Relaxed point defects in AgS3Ba3F3Cd (Pmm2)

Each is one defect in a periodic cell, named by the atoms that it adds and removes. Nearby atoms may have rearranged, and its site needn't be the most stable one. Unless it was free, the lattice is the bulk crystal's, which may come from another functional.

O in place of one F atom (Ag12Ba36Cd12F35OS36, charge -1), loosely relaxed in r2SCAN:
132
Lattice="4.1695 -8.3412 0 -8.3389 -8.3412 0 0 4.1706 -28.7554" pbc="T T T"
Ag -2.082 -10.423 -28.728
Ag -2.085 -6.263 -28.737
Ag -6.249 -6.242 -28.737
S -4.197 -10.421 -27.123
S -4.166 -6.252 -27.106
S 0.016 -6.251 -27.11
S -4.134 -2.083 -27.123
S 0.004 -2.082 -27.104
S -0.007 2.088 -27.11
Ba -6.255 -8.296 -25.586
Ba -2.071 -4.204 -25.586
Ba 2.084 -4.168 -25.594
Ba -2.072 0.008 -25.593
Ba -2.077 -8.417 -25.489
Ba -6.252 -4.082 -25.489
F -4.24 -12.571 -23.97
O -2.079 -10.42 -23.994
F -4.232 -8.26 -23.971
F 0.082 -8.269 -23.972
F 2.091 -6.249 -23.984
F -4.095 -4.24 -23.972
F 0.012 -4.171 -23.967
F -2.062 -2.091 -24.02
F 2.076 -2.067 -24.02
F 0.002 0.014 -23.967
F -2.06 -6.261 -23.944
F -6.266 -6.237 -23.943
Ba -4.072 -10.417 -22.484
Ba -4.254 -2.081 -22.486
Ba -4.164 -6.251 -22.352
Ba 0.017 -6.249 -22.364
Ba 0.006 -2.079 -22.39
Ba -0.006 2.089 -22.363
S -6.262 -8.338 -20.796
S -2.079 -8.315 -20.765
S -6.252 -4.186 -20.765
S -2.069 -4.161 -20.796
S 2.079 -4.161 -20.797
S -2.071 0.001 -20.798
Cd -4.18 -12.486 -19.288
Cd -4.181 -8.357 -19.289
Cd 0.017 -8.359 -19.289
Cd 0.003 -4.171 -19.273
Cd -4.152 -4.148 -19.288
Cd 0.003 0.007 -19.274
S -4.171 -10.421 -17.695
S -4.167 -6.253 -17.718
S 0.009 -6.262 -17.707
S -4.162 -2.083 -17.695
S 0.003 -2.082 -17.698
S -0.003 2.099 -17.708
Ba -6.258 -8.333 -16.015
Ba -2.088 -8.33 -16.031
Ba -6.254 -4.182 -16.031
Ba -2.085 -4.18 -16.015
Ba 2.082 -4.179 -16.015
Ba -2.084 0.007 -16.014
S -4.17 -14.6 -14.282
S -4.171 -10.429 -14.286
S -0.001 -10.429 -14.286
S -4.171 -6.259 -14.287
S -0.001 -6.259 -14.282
S -0.001 -2.088 -14.282
Cd -6.254 -10.429 -12.755
Cd -2.086 -10.429 -12.758
Cd -6.254 -6.256 -12.758
Cd -2.087 -6.262 -12.758
Cd 2.084 -6.259 -12.757
Cd -2.087 -2.089 -12.755
S -2.086 -12.515 -11.197
S -6.255 -8.344 -11.198
S -2.086 -8.345 -11.197
S 2.082 -8.345 -11.197
S -2.087 -4.176 -11.197
S 2.083 -4.175 -11.197
Ba -4.17 -14.602 -9.659
Ba -4.17 -10.431 -9.659
Ba -0.001 -10.431 -9.659
Ba -4.17 -6.26 -9.658
Ba -0.001 -6.26 -9.658
Ba -0.001 -2.09 -9.659
F -6.255 -10.433 -8.053
F -2.086 -10.433 -8.052
F -6.255 -6.262 -8.052
F -2.086 -6.263 -8.053
F 2.084 -6.262 -8.053
F -2.085 -2.092 -8.053
F -4.17 -12.517 -8.035
F -4.171 -8.346 -8.035
F -0.001 -8.346 -8.034
F -4.171 -4.176 -8.034
F -0.001 -4.176 -8.034
F 0 -0.005 -8.035
Ba -2.087 -12.518 -6.412
Ba -6.255 -8.347 -6.412
Ba -2.088 -8.348 -6.412
Ba 2.084 -8.347 -6.413
Ba -2.087 -4.177 -6.413
Ba 2.084 -4.176 -6.413
F -4.171 -12.516 -4.798
F -6.255 -10.432 -4.801
F -2.089 -10.433 -4.801
F -4.172 -8.348 -4.798
F -0.002 -8.347 -4.804
F -6.257 -6.262 -4.801
F -2.089 -6.262 -4.802
F 2.084 -6.261 -4.803
F -4.172 -4.178 -4.8
F -0.002 -4.175 -4.804
F -2.088 -2.091 -4.803
F -0.002 -0.004 -4.801
Ba -4.17 -14.6 -3.169
Ba -4.171 -10.43 -3.166
Ba -0.003 -10.432 -3.173
Ba -4.172 -6.262 -3.168
Ba -0.002 -6.26 -3.177
Ba -0.001 -2.087 -3.174
S -2.082 -12.516 -1.704
S -6.256 -8.339 -1.704
S -2.081 -8.347 -1.707
S 2.083 -8.342 -1.711
S -2.082 -4.172 -1.711
S 2.081 -4.167 -1.707
Ag -4.162 -12.5 -0.005
Ag -0.003 -12.509 -0.009
Ag -8.33 -8.336 -0.01
Ag -4.173 -8.344 -0.004
Ag 0.002 -8.34 -0.021
Ag -2.076 -6.257 -0.012
Ag 2.083 -6.249 -0.012
Ag 0.004 -4.163 -0.022
Ag -2.08 -2.082 -0.009

O in place of one F atom (Ag12Ba36Cd12F35OS36, charge +1), loosely relaxed in r2SCAN:
132
Lattice="4.1695 -8.3412 0 -8.3389 -8.3412 0 0 4.1706 -28.7554" pbc="T T T"
Ag -6.249 -6.286 -28.733
Ag -2.073 -6.29 -28.736
Ag -8.33 -4.185 -28.735
Ag -4.163 -4.198 -28.728
Ag 0.015 -4.183 -28.732
Ag -6.247 -2.098 -28.738
Ag -2.069 -2.105 -28.719
Ag 2.093 -2.091 -28.731
Ag -2.068 2.069 -28.723
S -4.156 -10.435 -27.083
S -4.155 -6.277 -27.081
S 0.013 -6.272 -27.084
S -4.158 -2.096 -27.087
S 0.017 -2.096 -27.075
S 0.015 2.071 -27.075
Ba -6.24 -8.347 -25.572
Ba -2.07 -8.348 -25.574
Ba -6.24 -4.177 -25.574
Ba -2.07 -4.178 -25.572
Ba 2.099 -4.177 -25.571
Ba -2.07 -0.006 -25.573
F -4.154 -12.514 -23.972
F -2.07 -10.431 -23.987
F -4.154 -8.343 -23.972
F 0.015 -8.343 -23.972
F -6.24 -6.258 -23.986
F -2.07 -6.26 -23.987
F 2.098 -6.259 -23.985
F -4.155 -4.172 -23.973
F 0.014 -4.174 -23.971
F -2.071 -2.089 -23.987
F 2.099 -2.089 -23.986
F 0.014 -0.002 -23.971
Ba -4.156 -10.428 -22.381
Ba -4.156 -6.258 -22.38
Ba 0.013 -6.258 -22.378
Ba -4.157 -2.086 -22.379
Ba 0.012 -2.087 -22.379
Ba 0.013 2.084 -22.379
S -6.243 -8.344 -20.819
S -2.078 -8.343 -20.815
S -6.245 -4.17 -20.816
S -2.076 -4.171 -20.817
S 2.095 -4.17 -20.814
S -2.075 -0.001 -20.814
Cd -4.161 -12.504 -19.286
Cd -4.166 -8.344 -19.281
Cd 0.005 -8.341 -19.287
Cd -4.16 -4.17 -19.286
Cd 0.006 -4.163 -19.284
Cd 0.013 0.001 -19.285
S -4.165 -10.424 -17.711
S -4.17 -6.257 -17.725
S 0.004 -6.253 -17.728
S -4.167 -2.084 -17.726
S 0.012 -2.078 -17.726
S 0.01 2.091 -17.728
Ba -2.09 -8.318 -16.065
Ba -2.089 -4.156 -16.073
Ba 2.087 -4.17 -16.085
Ba -6.257 -4.146 -16.094
Ba -2.088 0.01 -16.074
Ba -6.258 -8.326 -16.047
S -4.225 -10.399 -14.251
S -0.024 -10.408 -14.306
S -4.199 -6.213 -14.296
S -0.045 -6.234 -14.297
S 4.105 -6.226 -14.299
S -0.09 -2.087 -14.318
Cd -2.081 -10.398 -12.804
Cd 2.021 -6.261 -12.774
Cd -6.293 -6.158 -12.817
Cd -2.119 -6.217 -12.767
Cd -2.133 -2.075 -12.756
Cd 1.958 -2.117 -12.826
S -6.382 -8.282 -11.305
S -2.154 -12.463 -11.202
S -2.091 -8.304 -11.211
S 2.032 -8.342 -11.179
S -2.122 -4.158 -11.177
S 2.045 -4.168 -11.192
Ba -4.32 -10.192 -10.007
Ba -4.182 -14.644 -9.773
Ba -0.046 -10.469 -9.689
Ba -4.228 -6.182 -9.654
Ba -0.038 -2.116 -9.657
Ba -0.024 -6.274 -9.639
F -6.191 -10.485 -8.116
F -4.229 -8.276 -8.107
F 2.184 -6.185 -8.059
F -2.121 -2.109 -8.063
F -0.003 -0.019 -8.073
F -3.558 -11.779 -8.03
O -2.511 -10.705 -8.019
F -0.1 -8.439 -8.03
F -2.118 -6.263 -8.042
F -6.399 -6.164 -8.007
F 0.023 -4.192 -8.003
F -4.196 -4.147 -7.969
Ba -6.271 -8.377 -6.441
Ba -2.157 -8.364 -6.391
Ba 2.068 -8.35 -6.435
Ba -2.053 -4.18 -6.392
Ba 2.096 -4.153 -6.377
Ba -1.907 -12.636 -6.135
F -4.144 -12.557 -4.815
F -6.246 -10.436 -4.794
F -2.049 -10.443 -4.752
F -4.189 -8.38 -4.781
F -0.016 -8.356 -4.821
F -2.083 -6.299 -4.801
F 2.09 -6.264 -4.813
F 0.042 -4.18 -4.805
F -2.071 -2.081 -4.8
F -0.013 -0.019 -4.82
F -6.216 -6.381 -4.69
F -4.042 -4.212 -4.646
Ba 0.009 -6.279 -3.168
Ba 0.008 -2.093 -3.153
Ba -4.179 -14.647 -3.134
Ba -4.164 -10.451 -3.138
Ba 0.042 -10.409 -3.115
Ba -4.121 -6.327 -3.073
S -2.067 -12.539 -1.699
S -6.247 -8.375 -1.658
S -2.065 -8.37 -1.655
S 2.099 -8.352 -1.666
S -2.055 -4.189 -1.664
S 2.098 -4.192 -1.692
Ag -4.156 -12.529 -0.007
Ag -4.156 -4.186 -0.001
Ag 0.013 -4.186 0.002
